Relaxed surfaces of Al3Ga5Zn4O16 (Pmma)

Miller indices refer to the conventional cell with roughly a = 5.8 Å, b = 5.8 Å, c = 16.5 Å. A slab's termination, or an adsorbate's site, needn't be the most stable one. Unless it was free, the lattice is the bulk crystal's, which may come from another functional.

A (001) slab (12 Al, 20 Ga, 64 O and 16 Zn atoms), relaxed in r2SCAN with the first 58 atoms held:
112
Lattice="8.2315 0 0 0.027 8.2315 0 0 0 30.4292" pbc="T T F"
Zn 3.097 3.087 11.194
Zn 7.226 7.203 11.194
O 8.148 2.149 12.128
O 6.278 4.025 12.128
O 4.045 6.265 12.128
O 2.175 8.141 12.128
Ga 4.12 0.004 12.24
Ga 6.177 2.054 12.24
Ga 0.017 4.12 12.24
Ga 2.074 6.17 12.24
O 6.095 0.079 12.378
O 4.201 1.979 12.378
O 1.993 4.194 12.378
O 0.099 6.095 12.378
Zn 1.032 1.029 13.29
Zn 5.162 5.145 13.29
O 4.253 0.137 14.219
O 6.043 1.921 14.219
O 0.151 4.253 14.219
O 1.941 6.037 14.219
Al 4.118 2.062 14.286
Al 2.076 4.111 14.286
Al 8.247 6.178 14.286
Al 6.205 8.227 14.286
O 2.19 2.183 14.377
O 4.004 3.991 14.377
O 6.319 6.299 14.377
O 8.133 8.107 14.377
Zn 7.213 3.087 15.283
Zn 3.11 7.203 15.283
O 3.991 2.19 16.178
O 2.203 3.984 16.178
O 8.12 6.305 16.178
O 6.332 8.1 16.178
Al 0 0 16.268
Al 2.065 2.058 16.268
Al 4.129 4.116 16.268
Al 6.194 6.174 16.268
O 1.926 0.132 16.359
O 0.138 1.926 16.359
O 6.056 4.248 16.359
O 4.267 6.042 16.359
Zn 5.148 1.029 17.253
Zn 1.046 5.145 17.253
O 0.125 0.125 18.16
O 1.939 1.933 18.16
O 4.255 4.241 18.16
O 6.069 6.049 18.16
Al 2.053 0.004 18.251
Al 0.011 2.053 18.251
O 6.318 2.195 18.318
O 8.108 3.979 18.318
Al 6.183 4.12 18.251
Al 4.14 6.169 18.251
O 2.215 6.31 18.318
O 4.005 8.095 18.318
Zn 3.097 3.087 19.247
Zn 7.226 7.203 19.247
Zn 7.213 3.087 7.539
O 0.193 1.871 7.917
O 4.049 2.237 7.882
O 2.145 3.937 7.882
O 6.001 4.303 7.917
O 8.073 6.248 7.882
O 6.379 8.157 7.882
Ga 2.189 2.036 8.119
Ga 4.005 4.137 8.119
Ga 6.173 6.298 8.119
Ga 0.048 8.107 8.119
O 1.931 0.127 8.152
O 4.263 6.047 8.152
Zn 5.123 1.004 8.922
Zn 1.071 5.17 8.922
O 0.081 0.109 10.07
O 1.955 1.978 10.07
O 4.238 4.196 10.07
O 6.113 6.065 10.07
Ga 4.112 6.198 10.092
Ga 2.109 8.207 10.092
Ga 0.025 2.04 10.19
O 6.283 2.16 10.174
O 8.142 4.013 10.174
Ga 6.169 4.134 10.19
O 2.145 6.24 10.235
O 4.076 8.165 10.235
Ga 4.131 0.015 20.243
O 8.175 2.121 20.172
O 6.25 4.052 20.172
Ga 2.063 6.159 20.243
O 4.041 6.269 20.221
O 2.179 8.137 20.221
Ga 6.208 2.085 20.337
Ga 8.217 4.088 20.337
O 6.06 0.087 20.359
O 4.209 1.944 20.359
O 1.985 4.229 20.359
O 0.134 6.087 20.359
Zn 1.008 1.054 21.49
Zn 5.186 5.12 21.49
Ga 6.298 0.021 22.305
O 6.051 1.929 22.281
Ga 4.144 2.182 22.305
Ga 2.05 3.991 22.305
O 0.143 4.245 22.281
Ga 8.127 6.153 22.305
O 4.297 0.181 22.498
O 2.244 2.131 22.536
O 3.95 4.043 22.536
O 1.897 5.993 22.498
O 6.267 6.353 22.536
O 8.185 8.052 22.536
Zn 3.11 7.203 22.894

A (011) slab (12 Al, 20 Ga, 64 O and 16 Zn atoms), relaxed in r2SCAN:
112
Lattice="5.8301 0 0 0 17.4832 0 0 0 24.9567" pbc="T T F"
O 1.611 12.738 6.815
O 1.494 6.838 6.951
O 1.431 16.087 7.15
O 3.319 9.66 7.488
Ga 2.341 11.248 7.545
Zn 1.435 1.954 7.622
Ga 1.474 14.279 7.63
O 3.013 0.979 7.782
O 5.692 0.972 7.773
Zn 1.721 8.488 7.82
Al 1.465 5.518 7.979
O 0.734 10.23 7.999
O 1.459 3.722 8.351
O 3.909 11.943 8.423
Ga 0.074 16.71 8.399
Ga 2.782 16.729 8.418
O 4.371 3.427 8.606
Ga 4.761 10.249 8.623
Al 4.36 1.605 8.872
O 0.072 14.688 8.907
Zn 4.381 6.701 9.006
O 2.79 14.769 8.959
O 0.145 5.7 9.214
O 2.784 5.702 9.222
Zn 4.323 13.552 9.333
O 4.354 17.074 9.455
Al 2.97 3.881 9.736
Al 5.774 3.882 9.735
O 4.441 8.406 9.739
O 1.417 16.924 9.758
O 1.481 8.03 9.931
O 3.072 2.094 10.344
O 5.657 2.092 10.345
Zn 1.388 11.497 10.349
Ga 1.422 15.066 10.413
O 5.601 10.562 10.461
Al 1.463 6.249 10.575
O 2.917 10.506 10.593
Zn 1.448 1.118 10.828
O 1.459 4.361 10.859
O 4.373 4.211 11.017
Ga 0.016 8.683 11.089
Ga 2.912 8.682 11.062
O 1.416 13.241 11.128
O 4.319 13.055 11.278
Zn 4.33 16.551 11.393
Al 4.367 2.426 11.729
O 0.183 6.783 11.829
O 2.741 6.795 11.835
Ga 4.282 11.104 11.762
O 0.069 15.425 11.782
O 2.747 15.449 11.832
Zn 4.374 5.774 12.2
O 4.369 9.156 12.3
O 4.339 0.692 12.476
O 1.424 8.965 12.48
Ga 2.867 13.579 12.487
Ga 5.783 13.562 12.47
O 1.454 0.501 12.657
Zn 1.459 3.883 12.757
O 3.098 2.875 13.127
O 5.656 2.862 13.122
O 5.662 11.691 13.125
Al 1.452 7.232 13.228
O 2.984 11.715 13.175
Ga 1.367 16.036 13.194
Zn 1.415 10.589 13.564
O 1.404 14.085 13.678
O 4.331 13.899 13.829
Ga 2.931 0.974 13.868
Ga 5.827 0.976 13.895
O 1.458 5.446 13.94
O 4.374 5.296 14.098
Zn 4.363 8.539 14.129
Al 4.378 3.409 14.382
O 0.002 16.635 14.363
Ga 4.337 12.074 14.543
O 2.686 16.578 14.496
O 0.157 7.563 14.613
O 2.742 7.565 14.611
Zn 4.303 15.644 14.607
O 4.396 1.627 15.025
O 1.526 1.251 15.218
Al 0.055 5.777 15.221
Al 2.859 5.776 15.221
O 4.332 10.216 15.199
O 1.439 10.067 15.502
Zn 1.408 13.588 15.624
O 3.06 3.958 15.743
O 5.7 3.956 15.735
Zn 1.466 2.956 15.951
O 5.705 12.372 15.998
O 2.987 12.453 16.05
Al 1.445 8.053 16.085
Ga 1.846 16.891 16.333
O 1.456 6.231 16.35
Ga 5.697 10.411 16.538
O 0.994 15.197 16.533
O 4.374 5.935 16.606
Ga 2.989 10.43 16.558
Al 4.381 4.139 16.978
O 3.649 16.91 16.958
Zn 4.636 1.169 17.137
O 0.098 8.679 17.174
O 2.777 8.686 17.184
Zn 4.35 7.703 17.334
Ga 4.389 12.861 17.327
Ga 5.256 15.892 17.412
O 0.404 17.481 17.469
O 4.346 11.054 17.807
O 4.409 2.819 18.006
O 4.526 14.402 18.142

A (001) slab (6 Al, 10 Ga, 32 O and 8 Zn atoms), relaxed in r2SCAN with the first 28 atoms held:
56
Lattice="5.811 0 0 0 5.8301 0 0 0 29.4903" pbc="T T F"
O 1.581 1.458 11.189
O 4.23 1.458 11.189
Ga 2.906 2.92 11.301
Ga 2.906 5.825 11.301
O 1.564 4.373 11.439
O 4.247 4.373 11.439
Zn 0 1.458 12.351
O 2.906 3.109 13.28
Al 1.447 4.373 13.347
Al 4.364 4.373 13.347
O 2.906 5.636 13.28
O 0 3.092 13.438
O 0 5.653 13.438
Zn 2.906 1.458 14.344
O 1.267 4.373 15.239
O 4.544 4.373 15.239
Al 0 0 15.329
Al 0 2.915 15.329
O 1.267 1.458 15.42
O 4.544 1.458 15.42
Zn 2.906 4.373 16.315
O 0 0.177 17.221
O 0 2.738 17.221
Al 1.447 1.458 17.312
Al 4.364 1.458 17.312
O 2.906 0.194 17.379
O 2.906 2.721 17.379
Zn 0 4.373 18.308
O 1.256 4.373 6.979
O 4.556 4.373 6.979
O 1.236 1.458 7.183
O 4.575 1.458 7.183
Ga 0 2.967 7.204
Ga 0 5.778 7.204
Zn 2.906 4.373 7.98
O 0 0.132 9.164
Ga 1.47 1.458 9.161
Ga 4.341 1.458 9.161
O 0 2.783 9.164
O 2.906 0.106 9.295
O 2.906 2.809 9.295
Zn 0 4.373 10.254
Ga 2.906 0.01 19.323
O 1.568 1.458 19.271
O 4.243 1.458 19.271
Ga 2.906 2.905 19.323
O 1.599 4.373 19.454
O 4.212 4.373 19.454
Zn 0 1.458 20.522
Ga 1.367 4.373 21.377
Ga 4.444 4.373 21.377
O 2.906 3.107 21.457
O 2.906 5.638 21.457
O 0 3.081 21.624
O 0 5.665 21.624
Zn 2.906 1.458 22.394

A (110) slab (18 Al, 30 Ga, 96 O and 24 Zn atoms), relaxed in r2SCAN with the first 60 atoms held:
168
Lattice="8.2315 0 0 0 16.4892 0 0 0 26.2872" pbc="T T F"
Zn 5.121 0.985 11.086
Zn 1.005 5.075 11.086
Zn 5.121 9.298 11.086
Zn 1.005 13.51 11.086
O 1.9 0.091 11.983
O 0.098 1.892 11.99
O 6.056 4.14 12.024
O 4.173 6.022 12.031
O 1.945 8.359 12.028
O 0.059 10.243 12.029
O 6.068 12.599 12.036
O 4.226 14.44 11.978
Al 8.205 0 12.115
Al 2.027 1.983 12.11
Ga 4.085 4.029 12.118
Ga 6.147 6.133 12.115
Ga 8.205 8.245 12.115
Ga 2.031 10.356 12.115
Ga 4.093 12.461 12.111
Al 6.151 14.507 12.119
O 2.109 3.89 12.193
O 8.119 6.246 12.2
O 6.233 8.13 12.201
O 4.005 10.467 12.198
O 2.122 12.349 12.206
O 8.079 14.597 12.24
O 6.278 16.399 12.247
O 3.952 2.049 12.251
Zn 7.172 2.979 13.144
Zn 3.056 7.191 13.144
Zn 7.172 11.414 13.144
Zn 3.056 15.504 13.144
O 2.161 2.049 14.036
O 6.265 14.597 14.048
O 8.066 16.399 14.041
O 4.004 3.89 14.094
O 6.226 6.246 14.087
O 8.112 8.13 14.086
O 2.108 10.467 14.089
O 3.991 12.349 14.082
Al 6.14 0 14.173
Al 4.086 1.983 14.177
Ga 2.028 4.029 14.169
Ga 8.198 6.133 14.172
Ga 6.14 8.245 14.173
Ga 4.082 10.356 14.173
Ga 2.02 12.461 14.176
Al 8.193 14.507 14.168
O 4.213 0.091 14.304
O 6.015 1.892 14.297
O 0.057 4.14 14.263
O 1.94 6.022 14.256
O 4.168 8.359 14.259
O 6.054 10.243 14.258
O 0.045 12.599 14.251
O 1.887 14.44 14.309
Zn 0.992 0.985 15.201
Zn 5.108 5.075 15.201
Zn 0.992 9.298 15.201
Zn 5.108 13.51 15.201
Zn 0.97 9.283 7.531
Zn 0.44 0.268 7.607
O 1.857 4.141 7.82
O 0.148 6.032 7.847
O 6.083 8.471 7.837
O 4.176 10.183 7.839
O 0.258 14.623 7.841
O 6.023 0.13 7.917
O 2.196 8.076 7.902
O 8.046 10.576 7.854
O 1.861 12.678 7.881
O 4.29 1.809 7.969
O 6.351 3.798 8.048
Ga 6.044 10.39 8.044
O 8.033 1.95 8.099
Ga 8.217 4.131 8.068
Ga 2.042 6.016 8.059
O 3.945 6.33 8.053
Ga 4.216 8.252 8.066
O 6.327 12.344 8.053
Ga 8.219 12.624 8.056
O 2.22 16.368 8.113
Al 4.183 0.01 8.187
Al 6.097 1.96 8.189
Al 2.128 14.45 8.191
O 3.952 14.654 8.179
Zn 3.051 2.992 8.84
Zn 7.154 7.165 8.833
Zn 3.077 11.454 8.836
Zn 7.065 15.438 9.027
O 6.324 2.062 10.024
O 8.148 3.882 10.002
Ga 6.143 4.061 9.999
Ga 4.115 6.106 9.994
O 2.116 6.271 10
O 3.989 8.15 9.997
O 6.257 10.471 9.987
O 8.122 12.351 9.982
Ga 6.116 12.46 10.012
O 2.17 14.609 10.026
O 3.95 16.384 10.026
Al 2.059 0.017 10.11
Al 0 1.999 10.085
O 4.174 4.138 10.114
O 6.083 6.047 10.11
Ga 2.052 8.224 10.086
O 0.078 8.387 10.059
O 1.927 10.245 10.06
Ga 8.195 10.384 10.093
O 4.155 12.572 10.114
Al 4.098 14.48 10.053
O 0.115 0.075 10.162
O 1.914 1.893 10.166
O 6.008 14.414 10.216
O 6.016 0.082 16.101
O 4.196 1.913 16.108
O 0.1 14.417 16.145
Al 4.105 0.024 16.246
Ga 8.161 4.032 16.176
O 1.908 4.165 16.213
O 0.058 6.014 16.216
Ga 2.039 6.158 16.204
O 6.065 8.34 16.175
O 4.144 10.249 16.17
Ga 8.162 12.434 16.184
O 1.911 12.601 16.22
Al 2.026 14.513 16.162
Al 6.107 1.972 16.252
O 8.057 2.094 16.282
O 6.23 3.908 16.279
O 3.98 6.242 16.284
O 2.1 8.114 16.288
Ga 4.101 8.264 16.292
Ga 6.109 10.323 16.291
O 8.111 10.483 16.29
O 6.233 12.34 16.285
O 3.916 14.586 16.271
O 2.154 16.371 16.265
Zn 3.114 2.976 17.405
Zn 3.053 11.37 17.434
Zn 7.115 15.534 17.414
Zn 7.147 7.207 17.454
Al 2.04 0.121 18.096
Al 8.194 1.882 18.126
O 6.321 2.089 18.116
Al 4.148 14.516 18.112
O 3.892 16.354 18.104
Ga 6.018 3.988 18.228
Ga 4.21 6.14 18.22
O 3.921 8.057 18.237
Ga 2.02 8.361 18.228
Ga 8.168 10.233 18.234
O 6.259 10.522 18.23
Ga 5.968 12.438 18.22
O 1.812 1.899 18.329
O 2.203 14.68 18.258
O 0.2 0.097 18.359
O 6.076 5.911 18.434
O 2.177 6.291 18.362
O 1.837 10.243 18.449
O 7.996 12.268 18.42
O 4.094 12.685 18.409
O 5.939 14.342 18.382
O 8.04 3.767 18.451
O 4.158 4.231 18.469
O 0.126 8.354 18.453
Zn 1.076 4.962 18.747
Zn 1.012 13.468 18.732

A (111) slab (18 Al, 30 Ga, 96 O and 24 Zn atoms), relaxed in r2SCAN with the first 62 atoms held:
168
Lattice="8.2315 0 0 -4.1023 16.9951 0 0 0 25.7961" pbc="T T F"
O 4.174 10.71 10.717
Zn 5.121 7.277 10.84
O 4.173 3.869 10.963
O 2.163 12.698 11.003
Ga 6.147 3.957 11.072
Al 4.091 12.581 11.098
O -0.113 4.046 11.182
O -2.215 12.482 11.219
Zn 7.172 0.647 11.306
O 3.964 14.447 11.433
O 1.945 6.138 11.527
O 6.233 5.873 11.639
Ga -0.027 6.006 11.583
Al 2.038 14.503 11.583
O 0.111 14.559 11.733
Zn 1.005 11.364 11.86
O -1.941 16.525 11.946
O 0.059 7.966 11.984
Ga 2.031 8.055 12.094
Al -0.016 16.426 12.067
O 4.005 8.142 12.202
O 1.912 16.309 12.162
Zn 3.056 4.734 12.326
O 4.004 1.302 12.449
Ga 2.028 1.418 12.555
Ga 4.093 10.097 12.6
O -2.163 10.249 12.561
O 0.057 1.503 12.674
O 2.122 9.966 12.665
Zn -3.11 15.21 12.82
O 6.226 3.589 13.012
O 4.226 12.05 12.95
O 1.94 3.331 13.122
Ga -0.034 3.459 13.068
Al -2.08 12.08 13.104
O -0.152 12.139 13.242
Zn -1.059 8.832 13.349
O -0.12 5.417 13.468
O 1.9 14.125 13.473
Ga 6.14 5.507 13.579
Al -0.027 14.005 13.579
O 4.168 5.598 13.691
O -1.953 13.885 13.685
Zn 5.108 2.183 13.81
O 0.098 15.871 13.916
O 2.108 7.684 14.036
O 6.054 7.426 14.146
Ga 4.082 7.556 14.091
Al 2.027 15.93 14.055
O 3.952 15.96 14.208
Zn 3.056 12.8 14.339
O 1.927 1.049 14.494
O 3.991 9.512 14.485
O 6.212 0.765 14.598
Ga -0.044 0.918 14.559
Ga 2.02 9.597 14.604
O 0.045 9.713 14.71
Zn 0.992 6.281 14.833
O 0.044 2.873 14.956
O -1.966 11.701 14.997
Ga 2.018 2.96 15.065
Al -0.038 11.584 15.092
O 0.281 4.897 6.798
O 3.841 5.122 7.093
O -1.757 13.872 7.067
Ga 1.948 5.27 7.177
O 1.687 13.749 7.275
Al 0.016 14.022 7.426
O 6.022 7.127 7.509
O -0.309 15.83 7.518
O 2.225 7.059 7.72
Ga 4.143 7.061 7.677
Zn 3.652 0.863 7.767
Al -2.169 15.504 7.774
O 4.261 15.646 7.809
O 4.31 8.979 7.926
O 6.332 0.607 7.994
Zn -0.923 5.764 7.956
Zn -2.795 12.593 8.044
Ga -2.073 8.9 8.147
O 1.856 0.352 8.198
O -0.196 9.19 8.207
Al -0.074 0.433 8.263
O -0.091 2.222 8.485
O 4.279 2.431 8.588
O -1.942 11.013 8.616
O 1.905 11.255 8.607
Ga 6.298 2.408 8.656
Ga 0.076 11.003 8.734
Zn 1.23 16.191 8.811
Ga 4.118 4.488 8.907
Al 2.072 13.041 8.896
O 6.075 4.29 9.049
O 0.025 13.012 8.975
O 2.168 4.597 9.066
Zn 3.074 9.819 9.143
O 4.001 13.145 9.205
O 4.043 6.382 9.537
Ga 2.061 6.565 9.572
Al 4.069 14.999 9.579
O -2.207 15.125 9.585
Zn 0.995 3.223 9.695
O 0.07 6.578 9.69
O 2.19 14.868 9.739
Ga -0.005 8.506 10.021
O -3.989 16.847 10.034
O -1.995 8.679 10.106
Al -2.086 16.946 10.115
O 1.964 8.468 10.189
O -0.141 16.98 10.198
Zn -1.04 13.767 10.393
O 2.114 1.777 10.622
Ga 4.079 1.968 10.56
O 6.048 2.049 10.573
O -0.153 10.496 10.575
Ga -2.11 10.567 10.569
O 3.971 3.088 15.19
O 1.869 11.482 15.172
Zn -1.025 16.672 15.228
Ga 4.073 5.026 15.52
O 6.04 5.101 15.54
O -0.166 13.431 15.503
Al -2.117 13.512 15.496
O 2.123 4.866 15.635
O 4.223 13.585 15.643
Zn 5.076 10.391 15.867
O 2.172 15.578 15.939
Ga 6.191 6.995 16.015
O 4.179 6.94 16.068
O -2.211 15.321 16.086
Al 4.057 15.443 16.053
O -0.087 7.188 16.187
Zn 7.186 3.704 16.438
O 8.143 0.313 16.505
O 4.033 0.546 16.724
O -2.035 8.959 16.691
Ga -0.049 9.121 16.688
O 1.934 9.306 16.692
Ga 6.18 0.464 16.778
Zn 1.168 14.262 16.824
Ga 4.169 2.488 16.976
O 0.17 11.08 17.032
Al 2.125 11.167 16.951
O 5.995 2.334 17.133
O 2.178 2.574 17.141
O 3.915 11.202 17.197
Al 4.011 13.021 17.394
Ga 1.956 4.548 17.519
Zn 2.992 7.905 17.477
O -2.309 13.074 17.484
Zn 1.368 0.898 17.59
O 3.89 4.391 17.663
O 2.175 12.839 17.651
O 0.126 4.586 17.767
Zn -0.506 12.609 17.881
O 4.218 14.801 17.85
Al -2.214 14.929 17.887
O 6.343 6.432 17.972
Ga 0.07 6.488 17.995
O 1.955 6.371 18.202
O -0.366 14.58 18.19
Ga -0.023 16.477 18.374
Zn 4.499 5.982 18.466
Ga 6.086 8.274 18.463
O 1.703 16.789 18.52
O -0.288 8.394 18.586
O -1.866 16.565 18.662
O 4.372 7.896 18.946
